Relaxed structures from a DFT study of these cases:
- the reaction [C2H2O2]H* + RuO4 → [C2H2O2]ORuO2(OH)* at a full inhibitor layer of acetic acid (bound by AcOH + OH* → C2H3O2* + H2O; 0.7 per nm²) on methylated amorphous SiO2 (a model of SiOCH), with 2.8 Si-CH3 and 1.4 OH per nm²
- the reaction C-H* + RuO4 → C-(RuO4·H)* at a full inhibitor layer of acetic acid (bound by AcOH + OH* → C2H3O2* + H2O; 0.7 per nm²) on methylated amorphous SiO2 (a model of SiOCH), with 2.8 Si-CH3 and 1.4 OH per nm²
- RuO4 adsorbed on a full inhibitor layer of acetic acid (bound by AcOH + OH* → C2H3O2* + H2O; 0.7 per nm²) on methylated amorphous SiO2 (a model of SiOCH), with 2.8 Si-CH3 and 1.4 OH per nm²

They can include metastable forms and reference structures, such as a clean host or a free molecule. Learned potentials proposed many of the starting structures, and made any amorphous part.

A slab (C6H22O61RuSi29), relaxed in r2SCAN+rVV10 with the first 34 atoms held:
119
Lattice="12.0481 0 0 -0.1842 12.0409 0 0 0 27.5" pbc="T T F"
H 6.495 8.504 6
H 1.397 2.37 6.221
H 5.891 4.253 6.189
H 11.44 11.547 6.235
O 0.269 11.591 6.618
O 0.771 2.226 6.933
O 8.161 3.645 7.092
H 10.633 4.226 7.212
Si 6.606 3.958 7.436
Si 6.571 8.685 7.449
Si 0.771 0.764 7.654
O 7.192 10.182 7.743
H 2.94 4.14 7.884
Si 9.444 3.98 8.027
O 5.941 2.668 8.148
O 7.549 7.546 8.092
O 5.076 8.57 8.086
O 2.237 0.405 8.21
O 6.488 5.182 8.481
O 9.145 0.083 8.704
O 11.695 0.874 8.784
O 9.067 5.368 8.81
O 3.884 10.753 8.875
O 9.703 2.679 8.951
Si 7.654 6.183 8.968
Si 7.948 10.878 9
Si 3.326 0.06 9.347
Si 10.2 1.178 9.301
Si 4.285 9.267 9.312
O 8.806 9.659 9.647
O 2.968 8.441 9.835
O 6.863 11.426 10.101
O 5.329 9.28 10.562
O 2.308 11.819 10.685
Si 3.014 4.3 9.33
O 3.013 5.894 9.475
O 4.475 1.162 9.66
Si 5.365 2.514 9.669
O 4.379 3.742 9.992
O 1.792 3.603 10.141
O 7.3 6.459 10.516
Si 2.847 7.026 10.585
O 6.539 2.631 10.806
O 10.329 1.095 10.905
Si 9.198 9.478 11.215
O 1.404 6.788 11.295
O 11.721 3.283 11.55
O 10.677 10.009 11.496
O 4.129 7.04 11.591
Si 1.294 3.317 11.657
O 9.011 7.964 11.717
Si 7.091 11.472 11.714
Si 10.471 2.341 11.926
O 9.045 3.159 11.874
Si 4.966 8.408 11.924
Si 7.58 2.417 12.031
Si 7.667 7.089 11.951
Si 1.991 0.283 12.129
O 7.94 0.852 12.06
O 8.17 10.352 12.096
O 1.937 1.919 12.191
O 0.299 11.818 12.298
O 6.406 7.965 12.519
O 1.709 4.57 12.638
O 5.86 11.29 12.744
Si 1.164 6.116 12.76
Si 11.442 10.595 12.794
O 3.991 9.261 12.88
O 7.996 5.96 13.034
O 2.742 11.614 13.24
O 0.282 9.35 13.301
O 10.772 1.814 13.419
O 11.709 6.097 13.376
O 7.083 2.774 13.534
H 9.213 3.902 13.747
O 1.934 7.161 13.749
O 4.13 2.618 13.822
O 10.377 11.23 13.873
Si 3.346 10.289 13.966
Si 1.146 8.474 14.359
Si 5.949 11.269 14.409
Si 10.286 0.683 14.459
O 9.166 4.287 14.633
Si 8.499 5.782 14.575
H 7.017 9.13 14.713
H 8.256 10.377 14.709
O 8.762 1.014 14.825
O 6.218 0.751 14.933
Si 7.372 1.883 14.904
Si 11.301 6.481 14.945
O 9.711 6.817 14.946
O 2.292 9.469 14.889
O 1.652 2.749 15.03
C 7.25 10.143 15.048
O 4.516 10.749 14.955
Ru 3.307 2.983 15.239
O 0.782 11.958 15.317
H 6.213 5.523 15.428
O 0.067 7.847 15.391
O 3.596 4.591 15.662
C 7.103 6.078 15.731
H 6.85 7.14 15.717
H 11.438 4.174 15.801
O 11.075 0.883 15.903
C 0.297 0.485 16.143
C 11.809 5.15 16.11
H 7.229 10.157 16.141
H 0.852 5.121 16.166
O 3.853 1.978 16.474
C 7.251 2.794 16.491
H 6.396 3.47 16.517
H 8.151 3.36 16.714
H 7.35 5.812 16.759
H 11.435 5.366 17.114
H 7.096 2.045 17.272
C 0.743 0.836 17.524
H 1.768 0.513 17.677
H 0.656 1.915 17.665
H 0.082 0.364 18.252

A slab (C6H22O61RuSi29), relaxed in r2SCAN+rVV10 with the first 34 atoms held:
119
Lattice="12.0481 0 0 -0.1842 12.0409 0 0 0 27.5" pbc="T T F"
H 6.495 8.504 6
H 1.397 2.37 6.221
H 5.891 4.253 6.189
H 11.44 11.547 6.235
O 0.269 11.591 6.618
O 0.771 2.226 6.933
O 8.161 3.645 7.092
H 10.633 4.226 7.212
Si 6.606 3.958 7.436
Si 6.571 8.685 7.449
Si 0.771 0.764 7.654
O 7.192 10.182 7.743
H 2.94 4.14 7.884
Si 9.444 3.98 8.027
O 5.941 2.668 8.148
O 7.549 7.546 8.092
O 5.076 8.57 8.086
O 2.237 0.405 8.21
O 6.488 5.182 8.481
O 9.145 0.083 8.704
O 11.695 0.874 8.784
O 9.067 5.368 8.81
O 3.884 10.753 8.875
O 9.703 2.679 8.951
Si 7.654 6.183 8.968
Si 7.948 10.878 9
Si 3.326 0.06 9.347
Si 10.2 1.178 9.301
Si 4.285 9.267 9.312
O 8.806 9.659 9.647
O 2.968 8.441 9.835
O 6.863 11.426 10.101
O 5.329 9.28 10.562
O 2.308 11.819 10.685
Si 3.018 4.307 9.329
O 3.033 5.901 9.467
O 4.474 1.161 9.661
Si 5.366 2.513 9.671
O 4.378 3.739 9.992
O 1.789 3.629 10.144
O 7.304 6.463 10.517
Si 2.854 7.025 10.583
O 6.532 2.624 10.816
O 10.333 1.095 10.903
Si 9.202 9.477 11.21
O 1.414 6.779 11.292
O 11.718 3.288 11.545
O 10.687 10.014 11.463
O 4.132 7.042 11.595
Si 1.29 3.331 11.657
O 9.016 7.966 11.719
Si 7.097 11.469 11.715
Si 10.465 2.348 11.92
O 9.038 3.164 11.856
Si 4.967 8.411 11.924
Si 7.581 2.415 12.038
Si 7.67 7.091 11.954
Si 1.997 0.299 12.124
O 7.941 0.849 12.066
O 8.184 10.355 12.094
O 1.943 1.93 12.173
O 0.312 11.826 12.328
O 6.408 7.971 12.518
O 1.704 4.571 12.655
O 5.87 11.271 12.747
Si 1.172 6.124 12.764
Si 11.435 10.592 12.769
O 3.975 9.271 12.866
O 7.997 5.966 13.04
O 0.275 9.35 13.284
O 2.73 11.646 13.269
O 10.756 1.82 13.407
O 11.716 6.12 13.372
O 7.105 2.765 13.548
O 1.946 7.183 13.74
H 9.211 3.898 13.759
O 4.157 2.608 13.864
O 10.388 11.231 13.851
Si 3.353 10.302 13.956
Si 1.142 8.484 14.35
Si 5.973 11.25 14.415
Si 10.311 0.682 14.46
O 9.171 4.292 14.64
Si 8.504 5.786 14.582
H 7.061 9.115 14.7
H 8.279 10.382 14.758
O 6.249 0.733 14.93
O 8.8 1.027 14.87
Si 7.395 1.875 14.921
Si 11.307 6.487 14.948
O 9.718 6.82 14.947
O 2.26 9.522 14.878
O 4.525 10.746 14.948
O 1.663 2.485 15.018
C 7.268 10.124 15.059
Ru 3.283 2.863 15.277
H 6.222 5.516 15.439
O 0.074 7.857 15.387
O 11.35 0.896 15.729
O 3.42 4.478 15.745
C 7.108 6.079 15.738
H 6.849 7.139 15.725
H 11.469 4.169 15.762
H 0.878 5.12 16.134
C 11.833 5.142 16.087
H 7.229 10.121 16.15
O 3.89 1.873 16.495
C 7.245 2.789 16.502
H 6.373 3.444 16.523
H 8.129 3.379 16.725
C 11.342 0.044 16.787
H 7.361 5.816 16.766
O 10.281 11.275 16.945
H 11.468 5.334 17.099
H 1.203 12.031 17.102
H 7.109 2.041 17.286
C 0.486 0.243 17.665
H 0.57 1.294 17.946
H 0.229 11.654 18.546

A slab (C6H22O57Si29), relaxed in r2SCAN+rVV10 with the first 34 atoms held:
114
Lattice="12.0481 0 0 -0.1842 12.0409 0 0 0 25" pbc="T T F"
H 6.495 8.504 6
H 1.397 2.37 6.221
H 5.891 4.253 6.189
H 11.44 11.547 6.235
O 0.269 11.591 6.618
O 0.771 2.226 6.933
O 8.161 3.645 7.092
H 10.633 4.226 7.212
Si 6.606 3.958 7.436
Si 6.571 8.685 7.449
Si 0.771 0.764 7.654
O 7.192 10.182 7.744
H 2.94 4.14 7.884
Si 9.444 3.98 8.027
O 5.941 2.668 8.148
O 7.549 7.546 8.092
O 5.076 8.57 8.086
O 2.237 0.405 8.21
O 6.488 5.182 8.481
O 9.145 0.083 8.704
O 11.695 0.874 8.784
O 9.067 5.368 8.81
O 3.884 10.753 8.875
O 9.703 2.679 8.951
Si 7.654 6.183 8.968
Si 7.948 10.878 9.001
Si 3.326 0.06 9.347
Si 10.2 1.178 9.301
Si 4.285 9.267 9.312
O 8.806 9.659 9.647
O 2.968 8.441 9.835
O 6.863 11.426 10.101
O 5.329 9.28 10.562
O 2.308 11.819 10.685
Si 3.015 4.296 9.331
O 3.008 5.891 9.467
O 4.474 1.164 9.66
Si 5.365 2.514 9.667
O 4.386 3.746 9.991
O 1.806 3.592 10.154
O 7.305 6.457 10.516
Si 2.849 7.023 10.578
O 6.541 2.626 10.801
O 10.322 1.091 10.905
Si 9.199 9.481 11.216
O 1.407 6.789 11.287
O 11.731 3.263 11.546
O 10.672 10.024 11.502
O 4.137 7.028 11.577
Si 1.305 3.307 11.671
O 9.017 7.965 11.717
Si 7.087 11.466 11.715
Si 10.471 2.338 11.924
O 9.041 3.154 11.881
Si 7.675 7.087 11.95
Si 4.969 8.398 11.919
Si 7.576 2.411 12.031
Si 2.002 0.283 12.137
O 7.934 0.846 12.064
O 8.167 10.348 12.098
O 1.963 1.921 12.221
O 0.307 11.822 12.299
O 6.41 7.958 12.516
O 1.688 4.57 12.646
Si 1.156 6.117 12.749
O 5.857 11.275 12.742
Si 11.44 10.608 12.798
O 3.99 9.232 12.887
O 8.009 5.96 13.033
O 2.755 11.586 13.225
O 0.264 9.355 13.315
O 10.767 1.822 13.422
O 11.694 6.117 13.352
O 7.054 2.764 13.527
H 9.197 3.885 13.741
O 1.924 7.163 13.742
O 10.393 11.246 13.894
Si 3.349 10.271 13.963
Si 1.135 8.471 14.36
Si 5.948 11.253 14.408
Si 10.277 0.699 14.466
O 9.151 4.267 14.628
Si 8.498 5.767 14.575
H 7.063 9.13 14.67
H 8.267 10.406 14.749
O 8.746 1.017 14.818
O 6.201 0.736 14.929
Si 7.347 1.875 14.898
Si 11.305 6.466 14.933
O 2.275 9.475 14.891
O 9.714 6.79 14.968
C 7.259 10.136 15.046
O 4.523 10.715 14.956
O 1.022 0.233 15.235
H 6.219 5.483 15.421
O 0.066 7.83 15.395
H 11.418 4.142 15.721
C 7.092 6.065 15.719
H 6.819 7.121 15.676
O 11.05 0.931 15.916
H 0.882 5.025 16.034
C 11.839 5.094 16.042
C 0.322 0.7 16.098
H 7.202 10.111 16.138
C 7.214 2.782 16.486
H 6.317 3.4 16.516
H 8.081 3.399 16.699
H 7.338 5.828 16.754
H 11.526 5.286 17.07
H 7.117 2.026 17.27
C 0.786 1.109 17.458
H 0.782 2.2 17.508
H 1.791 0.739 17.631
H 0.096 0.749 18.22

A slab (C6H22O57Si29), relaxed in r2SCAN+rVV10 with the first 34 atoms held:
114
Lattice="12.0481 0 0 -0.1842 12.0409 0 0 0 25" pbc="T T F"
H 6.495 8.504 6
H 1.397 2.37 6.221
H 5.891 4.253 6.189
H 11.44 11.547 6.235
O 0.269 11.591 6.618
O 0.771 2.226 6.933
O 8.161 3.645 7.092
H 10.633 4.226 7.212
Si 6.606 3.958 7.436
Si 6.571 8.685 7.449
Si 0.771 0.764 7.654
O 7.192 10.182 7.744
H 2.94 4.14 7.884
Si 9.444 3.98 8.027
O 5.941 2.668 8.148
O 7.549 7.546 8.092
O 5.076 8.57 8.086
O 2.237 0.405 8.21
O 6.488 5.182 8.481
O 9.145 0.083 8.704
O 11.695 0.874 8.784
O 9.067 5.368 8.81
O 3.884 10.753 8.875
O 9.703 2.679 8.951
Si 7.654 6.183 8.968
Si 7.948 10.878 9.001
Si 3.326 0.06 9.347
Si 10.2 1.178 9.301
Si 4.285 9.267 9.312
O 8.806 9.659 9.647
O 2.968 8.441 9.835
O 6.863 11.426 10.101
O 5.329 9.28 10.562
O 2.308 11.819 10.685
Si 3.015 4.296 9.331
O 3.008 5.891 9.466
O 4.474 1.164 9.66
Si 5.365 2.514 9.667
O 4.385 3.746 9.99
O 1.805 3.593 10.154
O 7.305 6.457 10.516
Si 2.849 7.022 10.578
O 6.541 2.627 10.801
O 10.323 1.091 10.906
Si 9.199 9.48 11.215
O 1.407 6.789 11.288
O 11.731 3.263 11.548
O 10.673 10.023 11.5
O 4.137 7.028 11.577
Si 1.306 3.308 11.671
O 9.017 7.965 11.717
Si 7.087 11.466 11.714
Si 10.471 2.338 11.926
O 9.041 3.154 11.881
Si 7.675 7.088 11.95
Si 4.969 8.397 11.919
Si 7.575 2.411 12.031
Si 2.002 0.284 12.137
O 7.933 0.846 12.063
O 8.169 10.349 12.098
O 1.964 1.921 12.22
O 0.307 11.821 12.297
O 6.41 7.958 12.516
O 1.689 4.571 12.646
Si 1.157 6.117 12.75
O 5.857 11.273 12.743
Si 11.441 10.607 12.795
O 3.989 9.231 12.886
O 8.008 5.96 13.033
O 2.756 11.586 13.224
O 0.264 9.354 13.313
O 10.767 1.822 13.423
O 11.695 6.117 13.354
O 7.053 2.764 13.527
H 9.197 3.886 13.74
O 1.925 7.164 13.742
O 10.397 11.244 13.894
Si 3.349 10.271 13.963
Si 1.135 8.471 14.359
Si 5.948 11.252 14.408
Si 10.277 0.697 14.466
O 9.152 4.267 14.627
Si 8.498 5.768 14.575
H 7.063 9.13 14.672
H 8.268 10.405 14.748
O 8.745 1.015 14.815
O 6.2 0.735 14.929
Si 7.347 1.874 14.897
Si 11.305 6.466 14.934
O 2.273 9.477 14.891
O 9.714 6.791 14.967
C 7.259 10.136 15.047
O 4.523 10.714 14.956
O 1.028 0.286 15.219
H 6.22 5.483 15.422
O 0.066 7.831 15.395
H 11.409 4.146 15.732
C 7.093 6.065 15.72
H 6.82 7.121 15.679
O 11.042 0.918 15.922
H 0.88 5.02 16.032
C 11.838 5.097 16.045
C 0.317 0.697 16.101
H 7.204 10.112 16.138
C 7.217 2.78 16.486
H 6.322 3.401 16.515
H 8.087 3.395 16.697
H 7.34 5.826 16.754
H 11.533 5.297 17.075
H 7.118 2.025 17.27
C 0.763 1.035 17.486
H 1.794 0.725 17.627
H 0.676 2.114 17.629
H 0.109 0.56 18.217

A slab (C6H22O61RuSi29), relaxed in r2SCAN+rVV10 with the first 34 atoms held:
119
Lattice="12.0481 0 0 -0.1842 12.0409 0 0 0 27.5" pbc="T T F"
H 6.495 8.504 6
H 1.397 2.37 6.221
H 5.891 4.253 6.189
H 11.44 11.547 6.235
O 0.269 11.591 6.618
O 0.771 2.226 6.933
O 8.161 3.645 7.092
H 10.633 4.226 7.212
Si 6.606 3.958 7.436
Si 6.571 8.685 7.449
Si 0.771 0.764 7.654
O 7.192 10.182 7.743
H 2.94 4.14 7.884
Si 9.444 3.98 8.027
O 5.941 2.668 8.148
O 7.549 7.546 8.092
O 5.076 8.57 8.086
O 2.237 0.405 8.21
O 6.488 5.182 8.481
O 9.145 0.083 8.704
O 11.695 0.874 8.784
O 9.067 5.368 8.81
O 3.884 10.753 8.875
O 9.703 2.679 8.951
Si 7.654 6.183 8.968
Si 7.948 10.878 9
Si 3.326 0.06 9.347
Si 10.2 1.178 9.301
Si 4.285 9.267 9.312
O 8.806 9.659 9.647
O 2.968 8.441 9.835
O 6.863 11.426 10.101
O 5.329 9.28 10.562
O 2.308 11.819 10.685
Si 3.011 4.29 9.33
O 2.99 5.884 9.47
O 4.474 1.164 9.659
Si 5.364 2.515 9.667
O 4.384 3.749 9.988
O 1.803 3.566 10.138
O 7.308 6.455 10.518
Si 2.846 7.022 10.576
O 6.539 2.628 10.8
O 10.325 1.094 10.906
Si 9.197 9.483 11.216
O 1.402 6.801 11.29
O 11.731 3.269 11.543
O 10.668 10.026 11.516
O 4.137 7.025 11.571
Si 1.307 3.299 11.66
O 9.018 7.967 11.716
Si 7.085 11.468 11.715
Si 10.469 2.345 11.922
O 9.038 3.16 11.873
Si 7.674 7.091 11.95
Si 4.968 8.393 11.917
Si 7.574 2.415 12.03
Si 2.006 0.277 12.142
O 7.929 0.849 12.066
O 8.166 10.351 12.098
O 1.954 1.912 12.218
O 0.32 11.79 12.311
O 6.41 7.959 12.514
O 1.714 4.569 12.61
Si 1.181 6.105 12.745
O 5.856 11.268 12.742
Si 11.424 10.607 12.819
O 3.986 9.225 12.885
O 8.018 5.973 13.04
O 2.773 11.587 13.221
O 10.759 1.835 13.419
O 11.718 6.085 13.368
O 0.199 9.329 13.371
O 7.06 2.775 13.526
H 9.183 3.885 13.748
O 1.932 7.172 13.728
O 10.39 11.266 13.912
Si 3.36 10.273 13.96
Si 1.146 8.467 14.359
Si 5.953 11.254 14.408
Si 10.276 0.725 14.48
O 9.16 4.282 14.63
Si 8.491 5.776 14.583
H 7.062 9.135 14.702
H 8.276 10.406 14.725
O 8.744 1.038 14.832
O 6.197 0.74 14.915
Si 7.336 1.886 14.901
Si 11.305 6.453 14.921
O 2.267 9.49 14.881
O 9.727 6.791 14.982
C 7.272 10.148 15.049
O 4.532 10.705 14.957
O 3.777 5.066 15.075
O 1.044 0.431 15.16
H 6.22 5.507 15.435
O 0.125 7.768 15.431
O 0.992 4.423 15.668
C 7.1 6.077 15.735
H 6.833 7.136 15.709
O 11.055 0.971 15.923
H 11.061 4.245 15.997
C 0.348 0.829 16.061
C 11.804 5.045 16.068
H 7.236 10.151 16.141
Ru 2.709 4.78 16.337
C 7.171 2.797 16.482
H 6.251 3.383 16.501
H 8.014 3.446 16.698
H 1.381 6.764 16.714
H 7.35 5.825 16.766
O 2.241 6.451 17.044
H 11.829 5.369 17.116
H 7.094 2.045 17.271
C 0.823 1.215 17.421
H 1.899 1.094 17.488
H 0.555 2.254 17.617
O 2.945 3.697 17.601
H 0.319 0.605 18.172

A slab (C6H22O61RuSi29), relaxed in r2SCAN+rVV10 with the first 34 atoms held:
119
Lattice="12.0481 0 0 -0.1842 12.0409 0 0 0 27.5" pbc="T T F"
H 6.495 8.504 6
H 1.397 2.37 6.221
H 5.891 4.253 6.189
H 11.44 11.547 6.235
O 0.269 11.591 6.618
O 0.771 2.226 6.933
O 8.161 3.645 7.092
H 10.633 4.226 7.212
Si 6.606 3.958 7.436
Si 6.571 8.685 7.449
Si 0.771 0.764 7.654
O 7.192 10.182 7.743
H 2.94 4.14 7.884
Si 9.444 3.98 8.027
O 5.941 2.668 8.148
O 7.549 7.546 8.092
O 5.076 8.57 8.086
O 2.237 0.405 8.21
O 6.488 5.182 8.481
O 9.145 0.083 8.704
O 11.695 0.874 8.784
O 9.067 5.368 8.81
O 3.884 10.753 8.875
O 9.703 2.679 8.951
Si 7.654 6.183 8.968
Si 7.948 10.878 9
Si 3.326 0.06 9.347
Si 10.2 1.178 9.301
Si 4.285 9.267 9.312
O 8.806 9.659 9.647
O 2.968 8.441 9.835
O 6.863 11.426 10.101
O 5.329 9.28 10.562
O 2.308 11.819 10.685
Si 3.013 4.3 9.33
O 3.015 5.895 9.464
O 4.475 1.162 9.658
Si 5.363 2.513 9.668
O 4.381 3.744 9.99
O 1.796 3.61 10.151
O 7.308 6.459 10.517
Si 2.854 7.023 10.579
O 6.535 2.619 10.808
O 10.329 1.095 10.905
Si 9.202 9.475 11.211
O 1.415 6.795 11.294
O 10.684 10.015 11.473
O 11.733 3.271 11.558
O 4.143 7.029 11.577
Si 1.309 3.32 11.672
O 9.02 7.963 11.719
Si 7.093 11.466 11.715
Si 10.465 2.351 11.917
O 9.035 3.162 11.86
Si 4.973 8.398 11.919
Si 7.576 2.411 12.033
Si 7.676 7.085 11.954
Si 2.008 0.295 12.136
O 7.94 0.845 12.072
O 8.182 10.353 12.095
O 1.974 1.928 12.195
O 0.316 11.823 12.323
O 6.415 7.964 12.516
O 1.704 4.578 12.646
O 5.862 11.268 12.74
Si 1.171 6.124 12.758
Si 11.439 10.597 12.772
O 3.987 9.233 12.881
O 7.998 5.955 13.037
O 2.752 11.596 13.233
O 0.249 9.352 13.324
O 10.731 1.833 13.42
O 11.711 6.117 13.358
O 7.072 2.762 13.534
H 9.202 3.887 13.75
O 1.932 7.182 13.747
O 10.387 11.247 13.856
Si 3.355 10.275 13.955
Si 10.261 0.692 14.443
Si 1.13 8.479 14.373
Si 5.954 11.252 14.408
O 9.141 4.263 14.637
Si 8.497 5.769 14.58
H 7.047 9.124 14.729
H 8.269 10.381 14.727
O 6.208 0.737 14.919
O 8.759 1.023 14.876
Si 7.348 1.881 14.915
Si 11.308 6.459 14.937
O 9.721 6.787 14.939
O 2.262 9.506 14.886
O 4.523 10.719 14.952
O 1.176 1.047 15.102
C 7.262 10.143 15.055
O 0.069 7.825 15.406
H 6.22 5.519 15.456
H 11.428 4.137 15.726
C 7.112 6.076 15.744
H 6.866 7.14 15.729
C 0.428 0.604 15.926
O 11.124 0.763 15.87
H 0.876 5.029 16.068
C 11.833 5.094 16.053
H 7.239 10.163 16.147
C 7.196 2.783 16.501
H 6.278 3.37 16.538
H 8.042 3.43 16.709
H 7.373 5.817 16.771
O 9.621 9.048 16.854
O 0.125 10.497 16.989
H 11.5 5.283 17.076
H 1.744 11.704 17.101
C 0.657 11.808 17.117
H 7.131 2.024 17.285
H 10.448 0.11 17.553
Ru 10.665 9.825 17.906
H 0.541 0.259 18.049
O 9.906 11.516 18.198
O 11.25 9.233 19.362

A slab (C6H22O61RuSi29), relaxed in r2SCAN+rVV10 with the first 34 atoms held:
119
Lattice="12.0481 0 0 -0.1842 12.0409 0 0 0 27.5" pbc="T T F"
H 6.495 8.504 6
H 1.397 2.37 6.221
H 5.891 4.253 6.189
H 11.44 11.547 6.235
O 0.269 11.591 6.618
O 0.771 2.226 6.933
O 8.161 3.645 7.092
H 10.633 4.226 7.212
Si 6.606 3.958 7.436
Si 6.571 8.685 7.449
Si 0.771 0.764 7.654
O 7.192 10.182 7.743
H 2.94 4.14 7.884
Si 9.444 3.98 8.027
O 5.941 2.668 8.148
O 7.549 7.546 8.092
O 5.076 8.57 8.086
O 2.237 0.405 8.21
O 6.488 5.182 8.481
O 9.145 0.083 8.704
O 11.695 0.874 8.784
O 9.067 5.368 8.81
O 3.884 10.753 8.875
O 9.703 2.679 8.951
Si 7.654 6.183 8.968
Si 7.948 10.878 9
Si 3.326 0.06 9.347
Si 10.2 1.178 9.301
Si 4.285 9.267 9.312
O 8.806 9.659 9.647
O 2.968 8.441 9.835
O 6.863 11.426 10.101
O 5.329 9.28 10.562
O 2.308 11.819 10.685
Si 3.012 4.299 9.332
O 3.007 5.893 9.468
O 4.475 1.163 9.659
Si 5.364 2.515 9.667
O 4.382 3.745 9.99
O 1.798 3.601 10.153
O 7.306 6.462 10.516
Si 2.853 7.024 10.581
O 6.538 2.625 10.805
O 10.328 1.094 10.906
Si 9.204 9.473 11.21
O 1.417 6.796 11.301
O 10.689 10.008 11.467
O 11.734 3.267 11.562
O 4.145 7.029 11.576
Si 1.311 3.315 11.675
O 9.018 7.962 11.72
Si 7.094 11.463 11.715
Si 10.47 2.344 11.923
O 9.04 3.157 11.871
Si 4.972 8.4 11.92
Si 7.576 2.412 12.032
Si 7.672 7.087 11.954
Si 2.011 0.292 12.138
O 7.935 0.847 12.067
O 8.19 10.358 12.094
O 1.973 1.925 12.207
O 0.317 11.819 12.31
O 6.414 7.969 12.517
O 1.705 4.575 12.648
O 5.868 11.258 12.744
Si 1.173 6.121 12.764
Si 11.451 10.589 12.763
O 3.982 9.231 12.883
O 7.991 5.954 13.035
O 2.76 11.595 13.229
O 0.27 9.344 13.3
O 10.746 1.819 13.423
O 11.712 6.115 13.365
O 7.067 2.763 13.532
H 9.202 3.891 13.734
O 1.937 7.172 13.757
O 10.401 11.229 13.856
Si 3.354 10.275 13.959
Si 10.257 0.672 14.433
Si 1.136 8.476 14.367
Si 5.956 11.248 14.413
O 9.153 4.266 14.623
Si 8.497 5.767 14.575
H 8.269 10.355 14.699
O 8.748 1.003 14.84
H 7.028 9.12 14.804
O 6.198 0.738 14.915
Si 7.346 1.873 14.905
Si 11.302 6.473 14.939
O 9.714 6.796 14.933
O 2.26 9.506 14.89
O 4.528 10.71 14.955
C 7.269 10.15 15.072
O 1.145 0.774 15.15
O 0.062 7.843 15.397
H 6.229 5.489 15.463
C 7.115 6.058 15.747
H 6.855 7.118 15.735
H 11.394 4.165 15.773
O 11.068 0.749 15.893
C 0.354 0.515 16.013
H 0.864 5.037 16.072
C 11.822 5.121 16.073
H 7.283 10.224 16.162
C 7.228 2.765 16.5
H 6.314 3.356 16.562
H 8.082 3.406 16.695
H 7.385 5.801 16.771
O 9.612 8.987 16.978
H 11.509 5.339 17.097
H 7.177 1.999 17.279
O 0.023 10.541 17.296
C 0.501 11.881 17.325
H 1.587 11.815 17.415
H 10.237 0.143 17.48
Ru 10.475 9.906 18.08
O 9.629 11.581 18.117
H 0.284 0.413 18.168
O 10.873 9.474 19.65
